Relaxed crystal structures

K2Se2 (P-62m), relaxed in r2SCAN:
{"group": "P-62m", "cell": {"a": 8.911, "c": 6.067}, "sites": [["K", "3f", 0.3144, 0, 0], ["K", "3g", 0.6488, 0, 0.5], ["Se", "2e", 0, 0, 0.3015], ["Se", "4h", "1/3", "2/3", 0.1997]]}
